Relaxed structures: Pm-3m YZn(100) on I4/mmm Ba4As2O(001)

2 cells of YZn(100) on 1 of Ba4As2O(001), with [01-1] along [010]; the film is strained by +2.2% and +2.2% in the plane and −2.0% along its normal. The learned potential PET-MAD placed the film on the substrate, for up to three pairs of terminations. DFT then relaxed up to 6 Å on each side of the interface, with the rest of the substrate held and the rest of the film rigid, and the same atoms of each slab alone.

The interface (6 As, 12 Ba, 3 O, 8 Y and 8 Zn atoms), relaxed in r2SCAN+rVV10:
37
Lattice="5.1361 0 0 0 5.1361 0 0 0 51.2" pbc="T T F"
Ba 0.001 0.014 6.638
As 2.565 2.566 7.37
O 0.003 0.004 9.202
Ba 2.565 0.003 9.614
Ba 5.133 2.574 9.617
As 2.568 2.568 12.107
Ba 0 0 12.786
Ba 2.568 2.568 15.368
As 0 0 16.046
Ba 2.568 0 18.387
Ba 0 2.568 18.387
O 2.568 2.568 18.387
As 0 0 20.729
Ba 2.568 2.568 21.407
Ba 0 0 23.989
As 2.568 2.568 24.667
O 5.122 5.121 26.728
Ba 2.56 0.016 26.973
Ba 0.017 2.559 26.974
As 2.591 2.589 29.314
Ba 4.955 4.949 30.263
Zn 2.613 2.602 31.726
Zn 1.061 1.066 32.89
Y 3.62 1.073 34.232
Y 1.07 3.623 34.229
Zn 1.05 1.052 35.937
Zn 3.593 3.597 36.041
Y 3.595 1.03 37.711
Y 1.026 3.598 37.711
Zn 1.026 1.03 39.452
Zn 3.595 3.598 39.452
Y 3.596 1.029 41.178
Y 1.028 3.597 41.178
Zn 1.028 1.029 42.988
Zn 3.596 3.597 42.988
Y 3.595 1.024 44.565
Y 1.027 3.592 44.565

The strained slab of Pm-3m YZn(100) alone (8 Y and 8 Zn atoms), relaxed in r2SCAN+rVV10:
16
Lattice="5.1361 0 0 0 5.1361 0 0 0 25.6" pbc="T T F"
Zn 1.009 1.008 6.809
Zn 3.58 3.574 6.808
Y 3.578 1.006 8.381
Y 1.01 3.575 8.381
Zn 1.011 1.009 10.177
Zn 3.58 3.576 10.178
Y 3.579 1.009 11.884
Y 1.011 3.577 11.884
Zn 1.011 1.009 13.626
Zn 3.579 3.577 13.626
Y 3.58 1.008 15.351
Y 1.012 3.576 15.351
Zn 1.012 1.008 17.161
Zn 3.58 3.576 17.161
Y 3.579 1.003 18.738
Y 1.011 3.571 18.738

The interface (6 As, 12 Ba, 3 O, 8 Y and 8 Zn atoms), relaxed in r2SCAN+rVV10:
37
Lattice="5.1361 0 0 0 5.1361 0 0 0 51.84" pbc="T T F"
Ba 0.001 0.014 6.782
As 2.565 2.566 7.514
O 0.003 0.004 9.346
Ba 2.565 0.003 9.758
Ba 5.133 2.574 9.761
As 2.568 2.568 12.252
Ba 0 0 12.93
Ba 2.568 2.568 15.512
As 0 0 16.19
Ba 2.568 0 18.531
Ba 0 2.568 18.531
O 2.568 2.568 18.531
As 0 0 20.873
Ba 2.568 2.568 21.551
Ba 0 0 24.133
As 2.568 2.568 24.811
Ba 5.128 2.565 27.207
Ba 2.561 5.132 27.208
O 5.13 5.134 27.411
As 2.555 2.562 29.576
Ba 5.125 5.132 30.111
Y 2.533 2.551 32.544
Y 5.093 5.115 33.363
Zn 5.093 2.546 34.678
Zn 2.524 5.115 34.678
Y 2.525 2.547 36.326
Y 5.093 5.115 36.562
Zn 5.092 2.546 38.173
Zn 2.524 5.114 38.173
Y 2.524 2.546 39.914
Y 5.092 5.114 39.914
Zn 5.095 2.548 41.629
Zn 2.527 5.116 41.629
Y 2.523 2.542 43.404
Y 5.091 5.11 43.404
Zn 5.093 2.542 44.933
Zn 2.525 5.11 44.933

The strained slab of Pm-3m YZn(100) alone (8 Y and 8 Zn atoms), relaxed in r2SCAN+rVV10:
16
Lattice="5.1361 0 0 0 5.1361 0 0 0 25.6" pbc="T T F"
Y 2.511 2.538 6.897
Y 5.079 5.106 6.896
Zn 5.08 2.538 8.452
Zn 2.511 5.106 8.452
Y 2.51 2.538 10.264
Y 5.078 5.106 10.263
Zn 5.077 2.539 11.981
Zn 2.509 5.107 11.981
Y 2.509 2.539 13.722
Y 5.077 5.107 13.722
Zn 5.08 2.541 15.437
Zn 2.512 5.109 15.437
Y 2.508 2.534 17.212
Y 5.076 5.102 17.212
Zn 5.078 2.534 18.741
Zn 2.51 5.102 18.741
